Relaxed structures from a DFT study of Fe on Mo's site in free-standing monolayer 2H-MoTe2

They can include metastable forms and reference structures, such as a clean host or a free molecule. Learned potentials proposed many of the starting structures, and made any amorphous part.

A slab (FeMo35Te72, charge -2, net moment 4 μB), relaxed in rev-vdW-DF2:
108
Lattice="21.2289 0 0 -10.6145 18.3848 0 0 0 20" pbc="T T F"
Te 3.547 2.048 8.194
Te 7.08 2.034 8.2
Te 10.62 2.038 8.193
Te 14.16 2.03 8.199
Te 17.702 2.029 8.196
Te -1.759 5.122 8.165
Te 1.769 5.134 8.158
Te 5.302 5.114 8.2
Te 8.846 5.107 8.197
Te 12.392 5.105 8.196
Te 15.938 5.104 8.202
Te -3.534 8.176 8.19
Te 0 8.173 8.203
Te 3.536 8.179 8.189
Te 7.075 8.177 8.193
Te 10.618 8.178 8.196
Te 14.158 8.173 8.191
Te -5.301 11.235 8.19
Te -1.767 11.236 8.186
Te 1.762 11.236 8.187
Te 5.293 11.232 8.186
Te 8.838 11.246 8.199
Te 12.39 11.249 8.202
Te -7.058 14.3 8.163
Te -3.536 14.298 8.203
Te -0.002 14.292 8.187
Te 3.53 14.294 8.2
Te 7.049 14.284 8.169
Te 10.608 14.313 8.195
Te -5.285 17.349 8.157
Te 5.283 17.347 8.17
Te 8.81 17.341 8.238
Te -1.763 17.357 8.189
Te 1.761 17.352 8.186
Te 0.019 2.02 8.282
Te -8.86 17.392 8.285
Fe 0.061 0.035 10.001
Mo 3.656 0.006 10
Mo -1.811 3.14 10.001
Mo 5.315 3.069 10
Mo 8.855 3.059 10
Mo 12.387 3.059 10.001
Mo 15.929 3.057 10.001
Mo 1.834 3.163 10.001
Mo -3.51 6.142 10.001
Mo 0.005 6.119 10.001
Mo 3.517 6.149 10
Mo 7.077 6.138 10
Mo 10.62 6.131 10
Mo 14.161 6.134 10
Mo -5.302 9.195 10
Mo -1.774 9.204 10
Mo 1.773 9.204 10.001
Mo 5.301 9.196 10.001
Mo 8.843 9.196 10
Mo 12.394 9.195 10
Mo -3.53 12.245 10
Mo 3.525 12.245 10.001
Mo -7.05 12.274 10
Mo -0.004 12.254 10
Mo 7.041 12.252 10.001
Mo 10.612 12.264 10.001
Mo -8.8 15.244 10
Mo 8.789 15.235 10.002
Mo -5.314 15.33 10
Mo -1.756 15.318 10
Mo 1.753 15.315 10.001
Mo 5.302 15.317 10.001
Mo -3.532 18.355 10
Mo 0.001 18.377 10
Mo 3.518 18.356 10.001
Mo 6.977 18.377 10.002
Te 0.02 2.019 11.72
Te -8.861 17.393 11.715
Te 3.547 2.048 11.806
Te 7.08 2.034 11.8
Te 10.62 2.038 11.808
Te 14.159 2.031 11.803
Te 17.701 2.03 11.807
Te -1.759 5.122 11.837
Te 1.769 5.133 11.843
Te 5.302 5.113 11.801
Te 8.846 5.106 11.804
Te 12.392 5.105 11.805
Te 15.938 5.104 11.799
Te -3.534 8.176 11.811
Te 0 8.173 11.798
Te 3.536 8.179 11.812
Te 7.075 8.177 11.808
Te 10.618 8.178 11.805
Te 14.159 8.174 11.81
Te -5.301 11.235 11.81
Te -1.767 11.236 11.815
Te 1.762 11.236 11.814
Te 5.293 11.232 11.816
Te 8.839 11.245 11.803
Te 12.39 11.249 11.799
Te -7.058 14.3 11.837
Te -3.537 14.298 11.797
Te -0.003 14.292 11.814
Te 3.529 14.294 11.802
Te 7.049 14.284 11.834
Te 10.609 14.312 11.806
Te -5.285 17.349 11.843
Te 5.282 17.347 11.833
Te 8.81 17.341 11.765
Te -1.763 17.357 11.811
Te 1.76 17.352 11.815
